Relaxed crystal structures

BeZnSi2P4 (I-4), relaxed in r2SCAN:
{"group": "I-4", "cell": {"a": 5.243, "c": 10.35}, "sites": [["Be", "2a", 0, 0, 0], ["Zn", "2c", 0, 0.5, 0.25], ["Si", "2b", 0, 0, 0.5], ["Si", "2d", 0, 0.5, 0.75], ["P", "8g", 0.2374, 0.2524, 0.8803]]}

BeCdGe2P4 (I-4), relaxed in r2SCAN:
{"group": "I-4", "cell": {"a": 5.446, "c": 10.733}, "sites": [["Be", "2a", 0, 0, 0], ["Cd", "2c", 0, 0.5, 0.25], ["Ge", "2b", 0, 0, 0.5], ["Ge", "2d", 0, 0.5, 0.75], ["P", "8g", 0.225, 0.2538, 0.8853]]}

Li2BeSiO4 (I-4), relaxed in r2SCAN:
{"group": "I-4", "cell": {"a": 4.319, "c": 7.541}, "sites": [["Be", "2a", 0, 0, 0], ["Li", "2c", 0, 0.5, 0.25], ["Li", "2b", 0, 0, 0.5], ["Si", "2d", 0, 0.5, 0.75], ["O", "8g", 0.1859, 0.252, 0.8745]]}

BeO (F-43m), relaxed in r2SCAN:
{"group": "F-43m", "cell": {"a": 3.801}, "sites": [["Be", "4a", 0, 0, 0], ["O", "4c", 0.25, 0.25, 0.25]]}
